Relaxed structures from a DFT study of a free-standing (001) film of 6 cation layers cut from tetragonal (P42/nmc) HfO2; indexed on a 3.6 × 3.6 × 5.2 Å cell, with 2 × (O added as a peroxide) on each face per 25 Å² cell

They can include metastable forms, forms that only their symmetry keeps from distorting, and reference structures, such as a clean host or a free molecule. Many lattices were held, and may come from another functional. Learned potentials proposed many of the starting structures, and made any amorphous part.

A film (12 Hf and 28 O atoms), relaxed in r2SCAN+rVV10:
40
Lattice="5.0421 0 0 0 5.0421 0 0 0 29.8" pbc="T T F"
O 0.459 0.592 7.005
O 1.962 2.087 7.005
O 3.014 3.079 7.005
O 4.509 4.581 7.005
Hf 2.486 0.064 7.823
Hf 5.007 2.584 8.004
O 3.671 1.248 8.942
O 1.301 3.92 8.933
O 1.109 1.44 9.475
O 3.864 3.727 9.477
Hf 5.007 0.063 10.486
Hf 2.488 2.582 10.487
O 3.754 1.329 11.527
O 1.216 3.833 11.507
O 1.235 1.31 12.038
O 3.737 3.853 12.042
Hf 2.492 0.069 13.085
Hf 5.012 2.585 13.055
O 3.75 1.336 14.121
O 1.234 3.834 14.073
O 1.23 1.329 14.63
O 3.763 3.854 14.634
Hf 5.004 0.077 15.653
Hf 2.496 2.591 15.66
O 1.357 3.994 16.594
O 3.739 1.307 16.726
O 1.25 1.431 17.235
O 3.802 3.813 17.267
Hf 2.422 0.05 18.183
Hf 4.919 2.489 18.333
O 1.119 3.88 19.126
O 3.912 0.982 19.31
O 1.391 1.24 19.884
O 3.789 3.473 19.957
Hf 0.063 4.886 20.693
Hf 2.733 2.181 21.08
O 1.317 3.655 21.719
O 3.471 0.375 21.96
O 4.534 1.439 21.972
O 1.968 2.905 22.795

A film (12 Hf and 28 O atoms), relaxed in r2SCAN+rVV10:
40
Lattice="5.0421 0 0 0 5.0421 0 0 0 29.8" pbc="T T F"
O 4.544 2.995 7.017
O 0.967 0.48 7.858
O 2.031 1.544 7.856
O 3.836 3.722 8.071
Hf 0.23 2.283 8.754
Hf 2.597 4.96 9.108
O 3.958 1.269 9.909
O 1.251 3.594 9.906
O 1.435 1.078 10.509
O 3.661 3.901 10.634
Hf 5.009 0.043 11.549
Hf 2.473 2.547 11.541
O 3.77 1.306 12.559
O 1.232 3.802 12.558
O 1.233 1.295 13.085
O 3.764 3.822 13.141
Hf 2.49 0.031 14.127
Hf 5.013 2.551 14.139
O 3.741 1.292 15.159
O 1.241 3.813 15.16
O 1.218 1.294 15.679
O 3.763 3.808 15.7
Hf 5.011 0.032 16.73
Hf 2.489 2.552 16.707
O 3.742 1.298 17.749
O 1.233 3.803 17.749
O 1.224 1.286 18.267
O 3.751 3.816 18.275
Hf 2.487 0.03 19.303
Hf 5.009 2.551 19.301
O 3.864 1.175 20.312
O 1.107 3.931 20.312
O 1.3 1.368 20.849
O 3.67 3.738 20.853
Hf 5.006 0.032 21.785
Hf 2.484 2.553 21.965
O 3.01 0.529 22.783
O 4.51 2.026 22.783
O 0.46 3.078 22.783
O 1.957 4.579 22.783

A film (12 Hf and 28 O atoms), relaxed in r2SCAN+rVV10:
40
Lattice="5.0421 0 0 0 5.0421 0 0 0 29.9" pbc="T T F"
O 0.724 0.814 7.005
O 1.766 1.853 7.036
O 3.243 3.337 7.004
O 4.286 4.375 7.036
Hf 5.017 2.586 8.048
Hf 2.496 0.064 8.054
O 3.758 1.328 9.052
O 1.233 3.844 9.06
O 1.234 1.319 9.559
O 3.75 3.846 9.558
Hf 5.014 0.063 10.588
Hf 2.491 2.585 10.587
O 3.733 1.304 11.611
O 1.225 3.838 11.631
O 1.214 1.315 12.143
O 3.743 3.827 12.139
Hf 2.489 0.058 13.168
Hf 5.01 2.584 13.177
O 3.758 1.31 14.175
O 1.219 3.849 14.224
O 1.245 1.324 14.734
O 3.74 3.85 14.731
Hf 5.012 0.067 15.759
Hf 2.477 2.594 15.756
O 3.878 1.473 16.695
O 1.218 3.83 16.828
O 3.771 3.953 17.336
O 1.283 1.295 17.366
Hf 4.943 2.571 18.285
Hf 2.397 5.01 18.432
O 3.64 1.358 19.227
O 1.392 3.504 19.41
O 3.913 3.76 19.984
O 1.267 0.953 20.056
Hf 2.585 2.364 20.793
Hf 0.213 4.702 21.179
O 3.838 1.133 21.82
O 0.95 2.896 22.06
O 2.014 3.96 22.071
O 4.492 0.386 22.896

A film (12 Hf and 28 O atoms), relaxed in r2SCAN+rVV10:
40
Lattice="5.0421 0 0 0 5.0421 0 0 0 30.9" pbc="T T F"
O 4.336 3.009 7.024
O 1.809 1.478 7.75
O 0.733 0.438 7.87
O 3.706 3.797 8.078
Hf 0.103 2.311 8.729
Hf 2.441 5 9.085
O 3.633 1.497 9.724
O 1.112 3.61 9.981
O 1.222 1.102 10.414
O 3.504 4.119 10.765
Hf 2.504 2.402 11.377
Hf 0.091 4.923 11.665
O 4.153 1.635 12.271
O 1.463 3.67 12.676
O 1.482 1.151 12.976
O 4.137 4.167 13.406
Hf 0.125 2.4 13.984
Hf 2.483 4.93 14.3
O 3.495 1.659 14.867
O 1.122 3.676 15.319
O 1.122 1.155 15.58
O 3.496 4.181 16.033
Hf 2.484 2.409 16.599
Hf 0.125 4.921 16.915
O 4.138 1.647 17.494
O 1.483 3.673 17.923
O 1.464 1.15 18.223
O 4.154 4.157 18.629
Hf 0.093 2.403 19.234
Hf 2.506 4.925 19.522
O 3.506 1.6 20.135
O 1.224 3.624 20.485
O 1.114 1.091 20.918
O 3.635 4.021 21.176
Hf 2.444 2.481 21.815
Hf 0.105 4.836 22.17
O 3.71 1.28 22.822
O 0.736 2.963 23.031
O 1.813 4.003 23.148
O 4.351 0.502 23.876
